Relaxed crystal structures

Cu2CdSiSe4 (Pmn21), relaxed in r2SCAN:
{"group": "Pmn2_1", "cell": {"a": 8.016, "b": 6.809, "c": 6.569}, "sites": [["Cu", "4b", 0.2521, 0.1755, 0], ["Cd", "2a", 0, 0.6514, 0.0052], ["Si", "2a", 0, 0.3218, 0.5073], ["Se", "2a", 0, 0.2924, 0.1576], ["Se", "2a", 0, 0.6474, 0.6003], ["Se", "4b", 0.2277, 0.1572, 0.635]]}

Na2CdSnS4 (I-4), relaxed in r2SCAN:
{"group": "I-4", "cell": {"a": 6.446, "c": 10.29}, "sites": [["Na", "2a", 0, 0, 0], ["Na", "2c", 0, 0.5, 0.25], ["Cd", "2b", 0, 0, 0.5], ["Sn", "2d", 0, 0.5, 0.75], ["S", "8g", 0.2112, 0.2649, 0.6262]]}

Li2CdSnS4 (I-4), relaxed in r2SCAN:
{"group": "I-4", "cell": {"a": 5.709, "c": 11.236}, "sites": [["Li", "2a", 0, 0, 0], ["Li", "2c", 0, 0.5, 0.25], ["Cd", "2b", 0, 0, 0.5], ["Sn", "2d", 0, 0.5, 0.75], ["S", "8g", 0.2542, 0.2635, 0.6283]]}

Ag2CdSnTe4 (I-42m), relaxed in r2SCAN:
{"group": "I-42m", "cell": {"a": 6.459, "c": 13.023}, "sites": [["Ag", "4d", 0, 0.5, 0.25], ["Cd", "2a", 0, 0, 0], ["Sn", "2b", 0, 0, 0.5], ["Te", "8i", 0.2452, 0.2452, 0.3717]]}

Ag2CdGeS4 (Pmn21), relaxed in r2SCAN:
{"group": "Pmn2_1", "cell": {"a": 7.79, "b": 7.096, "c": 6.656}, "sites": [["Ag", "4b", 0.242, 0.1725, 0], ["Cd", "2a", 0, 0.3583, 0.4812], ["Ge", "2a", 0, 0.6734, 0.9847], ["S", "2a", 0, 0.3809, 0.8657], ["S", "2a", 0, 0.68, 0.319], ["S", "4b", 0.2317, 0.8308, 0.8778]]}

Tl2CdSnTe4 (I-42m), relaxed in r2SCAN:
{"group": "I-42m", "cell": {"a": 8.64, "c": 7.284}, "sites": [["Tl", "4c", 0, 0.5, 0], ["Cd", "2a", 0, 0, 0], ["Sn", "2b", 0, 0, 0.5], ["Te", "8i", 0.1776, 0.1776, 0.2605]]}

Tl2CdGeTe4 (I-42m), relaxed in r2SCAN:
{"group": "I-42m", "cell": {"a": 8.576, "c": 7.16}, "sites": [["Tl", "4c", 0, 0.5, 0], ["Cd", "2a", 0, 0, 0], ["Ge", "2b", 0, 0, 0.5], ["Te", "8i", 0.171, 0.171, 0.2764]]}
